Relaxed structures from a DFT study of InP (F-43m); in biaxial tension in (110)

They can include metastable forms, forms that only their symmetry keeps from distorting, and reference structures, such as a clean host or a free molecule. Many lattices were held, and may come from another functional.

The crystal (InP), relaxed in r2SCAN with its biaxial tensile strain held at 0.8% and its other strains free:
{"group": "Imm2", "cell": {"a": 4.154, "b": 4.21, "c": 5.954}, "sites": [["In", "2a", 0, 0, 0.9989], ["P", "2b", 0, 0.5, 0.7511]]}

The crystal (InP), relaxed in r2SCAN with its biaxial tensile strain held at 2% and its other strains free:
{"group": "Imm2", "cell": {"a": 4.124, "b": 4.26, "c": 6.024}, "sites": [["In", "2a", 0, 0, 0.9976], ["P", "2b", 0, 0.5, 0.7524]]}

The crystal (InP), relaxed in r2SCAN with its biaxial tensile strain held at 4% and its other strains free:
{"group": "Imm2", "cell": {"a": 4.079, "b": 4.343, "c": 6.143}, "sites": [["In", "2a", 0, 0, 0.9958], ["P", "2b", 0, 0.5, 0.7542]]}

The crystal (InP), relaxed in r2SCAN with its biaxial tensile strain held at 6% and its other strains free:
{"group": "Imm2", "cell": {"a": 4.046, "b": 4.427, "c": 6.261}, "sites": [["In", "2b", 0, 0.5, 0.9948], ["P", "2a", 0, 0, 0.7552]]}

The crystal (InP), relaxed in r2SCAN with its biaxial tensile strain held at 8% and its other strains free:
{"group": "Imm2", "cell": {"a": 4.018, "b": 4.511, "c": 6.379}, "sites": [["In", "2b", 0, 0.5, 0.9944], ["P", "2a", 0, 0, 0.7556]]}

The crystal (InP), relaxed in r2SCAN with its biaxial tensile strain held at 10% and its other strains free:
{"group": "Imm2", "cell": {"a": 3.995, "b": 4.594, "c": 6.497}, "sites": [["In", "2a", 0, 0, 0.9943], ["P", "2b", 0, 0.5, 0.7557]]}

The crystal (InP), relaxed in r2SCAN with its biaxial tensile strain held at 12% and its other strains free:
{"group": "Imm2", "cell": {"a": 3.978, "b": 4.678, "c": 6.615}, "sites": [["In", "2b", 0, 0.5, 0.9949], ["P", "2a", 0, 0, 0.7551]]}

The crystal (InP), relaxed in r2SCAN with its biaxial tensile strain held at 14% and its other strains free:
{"group": "Imm2", "cell": {"a": 3.965, "b": 4.761, "c": 6.733}, "sites": [["In", "2a", 0, 0, 0.996], ["P", "2b", 0, 0.5, 0.754]]}

The crystal (InP), relaxed in r2SCAN with its biaxial tensile strain held at 16% and its other strains free:
{"group": "Imm2", "cell": {"a": 3.958, "b": 4.845, "c": 6.851}, "sites": [["In", "2a", 0, 0, 0.9977], ["P", "2b", 0, 0.5, 0.7523]]}

The crystal (InP), relaxed in r2SCAN with its biaxial tensile strain held at 20% and its other strains free:
{"group": "Imm2", "cell": {"a": 3.949, "b": 5.012, "c": 7.088}, "sites": [["In", "2b", 0, 0.5, 0.0023], ["P", "2a", 0, 0, 0.7477]]}

The crystal (InP), relaxed in r2SCAN with its biaxial tensile strain held at 18% and its other strains free:
{"group": "Imm2", "cell": {"a": 3.951, "b": 4.928, "c": 6.969}, "sites": [["In", "2b", 0, 0.5, 0.9997], ["P", "2a", 0, 0, 0.7503]]}

The crystal (InP), relaxed in PBEsol with its biaxial tensile strain held at 0.8% and its other strains free:
{"group": "Imm2", "cell": {"a": 4.134, "b": 4.19, "c": 5.926}, "sites": [["In", "2a", 0, 0, 0.9989], ["P", "2b", 0, 0.5, 0.7511]]}

The crystal (InP), relaxed in PBEsol with its biaxial tensile strain held at 2% and its other strains free:
{"group": "Imm2", "cell": {"a": 4.103, "b": 4.24, "c": 5.996}, "sites": [["In", "2b", 0, 0.5, 0.9974], ["P", "2a", 0, 0, 0.7526]]}

The crystal (InP), relaxed in PBEsol with its biaxial tensile strain held at 4% and its other strains free:
{"group": "Imm2", "cell": {"a": 4.057, "b": 4.323, "c": 6.114}, "sites": [["In", "2a", 0, 0, 0.9956], ["P", "2b", 0, 0.5, 0.7544]]}

The crystal (InP), relaxed in PBEsol with its biaxial tensile strain held at 6% and its other strains free:
{"group": "Imm2", "cell": {"a": 4.02, "b": 4.406, "c": 6.232}, "sites": [["In", "2b", 0, 0.5, 0.9944], ["P", "2a", 0, 0, 0.7556]]}

The crystal (InP), relaxed in PBEsol with its biaxial tensile strain held at 8% and its other strains free:
{"group": "Imm2", "cell": {"a": 3.991, "b": 4.489, "c": 6.349}, "sites": [["In", "2a", 0, 0, 0.9938], ["P", "2b", 0, 0.5, 0.7562]]}

The crystal (InP), relaxed in PBEsol with its biaxial tensile strain held at 10% and its other strains free:
{"group": "Imm2", "cell": {"a": 3.964, "b": 4.573, "c": 6.467}, "sites": [["In", "2b", 0, 0.5, 0.9934], ["P", "2a", 0, 0, 0.7566]]}

The crystal (InP), relaxed in PBEsol with its biaxial tensile strain held at 12% and its other strains free:
{"group": "Imm2", "cell": {"a": 3.944, "b": 4.656, "c": 6.584}, "sites": [["In", "2a", 0, 0, 0.9937], ["P", "2b", 0, 0.5, 0.7563]]}

The crystal (InP), relaxed in PBEsol with its biaxial tensile strain held at 14% and its other strains free:
{"group": "Imm2", "cell": {"a": 3.925, "b": 4.739, "c": 6.702}, "sites": [["In", "2a", 0, 0, 0.9941], ["P", "2b", 0, 0.5, 0.7559]]}

The crystal (InP), relaxed in PBEsol with its biaxial tensile strain held at 16% and its other strains free:
{"group": "Imm2", "cell": {"a": 3.911, "b": 4.822, "c": 6.819}, "sites": [["In", "2b", 0, 0.5, 0.9953], ["P", "2a", 0, 0, 0.7547]]}

The crystal (InP), relaxed in PBEsol with its biaxial tensile strain held at 20% and its other strains free:
{"group": "Imm2", "cell": {"a": 3.882, "b": 4.988, "c": 7.055}, "sites": [["In", "2a", 0, 0, 0.9984], ["P", "2b", 0, 0.5, 0.7516]]}

The crystal (InP), relaxed in PBEsol with its biaxial tensile strain held at 22% and its other strains free:
{"group": "Imm2", "cell": {"a": 3.868, "b": 5.071, "c": 7.172}, "sites": [["In", "2a", 0, 0, 0.0003], ["P", "2b", 0, 0.5, 0.7497]]}

The crystal (InP), relaxed in PBEsol with its biaxial tensile strain held at 18% and its other strains free:
{"group": "Imm2", "cell": {"a": 3.895, "b": 4.905, "c": 6.937}, "sites": [["In", "2a", 0, 0, 0.9967], ["P", "2b", 0, 0.5, 0.7533]]}

The crystal (InP), relaxed in RPBE with its biaxial tensile strain held at 0.8% and its other strains free:
{"group": "Imm2", "cell": {"a": 4.235, "b": 4.288, "c": 6.065}, "sites": [["In", "2b", 0, 0.5, 0.9991], ["P", "2a", 0, 0, 0.7509]]}

The crystal (InP), relaxed in RPBE with its biaxial tensile strain held at 2% and its other strains free:
{"group": "Imm2", "cell": {"a": 4.208, "b": 4.339, "c": 6.137}, "sites": [["In", "2a", 0, 0, 0.9979], ["P", "2b", 0, 0.5, 0.7521]]}

The crystal (InP), relaxed in RPBE with its biaxial tensile strain held at 4% and its other strains free:
{"group": "Imm2", "cell": {"a": 4.17, "b": 4.425, "c": 6.257}, "sites": [["In", "2b", 0, 0.5, 0.9966], ["P", "2a", 0, 0, 0.7534]]}

The crystal (InP), relaxed in RPBE with its biaxial tensile strain held at 6% and its other strains free:
{"group": "Imm2", "cell": {"a": 4.139, "b": 4.51, "c": 6.378}, "sites": [["In", "2a", 0, 0, 0.9958], ["P", "2b", 0, 0.5, 0.7542]]}

The crystal (InP), relaxed in RPBE with its biaxial tensile strain held at 8% and its other strains free:
{"group": "Imm2", "cell": {"a": 4.114, "b": 4.595, "c": 6.498}, "sites": [["In", "2a", 0, 0, 0.9955], ["P", "2b", 0, 0.5, 0.7545]]}

The crystal (InP), relaxed in RPBE with its biaxial tensile strain held at 10% and its other strains free:
{"group": "Imm2", "cell": {"a": 4.095, "b": 4.68, "c": 6.618}, "sites": [["In", "2a", 0, 0, 0.9958], ["P", "2b", 0, 0.5, 0.7542]]}

The crystal (InP), relaxed in RPBE with its biaxial tensile strain held at 12% and its other strains free:
{"group": "Imm2", "cell": {"a": 4.08, "b": 4.765, "c": 6.739}, "sites": [["In", "2b", 0, 0.5, 0.9966], ["P", "2a", 0, 0, 0.7534]]}

The crystal (InP), relaxed in RPBE with its biaxial tensile strain held at 14% and its other strains free:
{"group": "Imm2", "cell": {"a": 4.07, "b": 4.85, "c": 6.859}, "sites": [["In", "2a", 0, 0, 0.998], ["P", "2b", 0, 0.5, 0.752]]}

The crystal (InP), relaxed in RPBE with its biaxial tensile strain held at 18% and its other strains free:
{"group": "Imm2", "cell": {"a": 4.062, "b": 5.02, "c": 7.1}, "sites": [["In", "2a", 0, 0, 0.0024], ["P", "2b", 0, 0.5, 0.7476]]}

The crystal (InP), relaxed in RPBE with its biaxial tensile strain held at 20% and its other strains free:
{"group": "Imm2", "cell": {"a": 4.064, "b": 5.105, "c": 7.22}, "sites": [["In", "2a", 0, 0, 0.0056], ["P", "2b", 0, 0.5, 0.7444]]}

The crystal (InP), relaxed in RPBE with its biaxial tensile strain held at 16% and its other strains free:
{"group": "Imm2", "cell": {"a": 4.064, "b": 4.935, "c": 6.979}, "sites": [["In", "2a", 0, 0, 0.9999], ["P", "2b", 0, 0.5, 0.7501]]}
